Relaxed crystal structures

Ag2CuSbS4 (I-42m), relaxed in r2SCAN:
{"group": "I-42m", "cell": {"a": 5.452, "c": 12.05}, "sites": [["Ag", "4d", 0, 0.5, 0.25], ["Cu", "2a", 0, 0, 0], ["Sb", "2b", 0, 0, 0.5], ["S", "8i", 0.2422, 0.2422, 0.1125]]}

Ag2CuSbS4 (I-4), relaxed in r2SCAN:
{"group": "I-4", "cell": {"a": 5.761, "c": 10.815}, "sites": [["Ag", "2a", 0, 0, 0], ["Sb", "2b", 0, 0, 0.5], ["Ag", "2c", 0, 0.5, 0.25], ["Cu", "2d", 0, 0.5, 0.75], ["S", "8g", 0.2821, 0.2432, 0.1305]]}
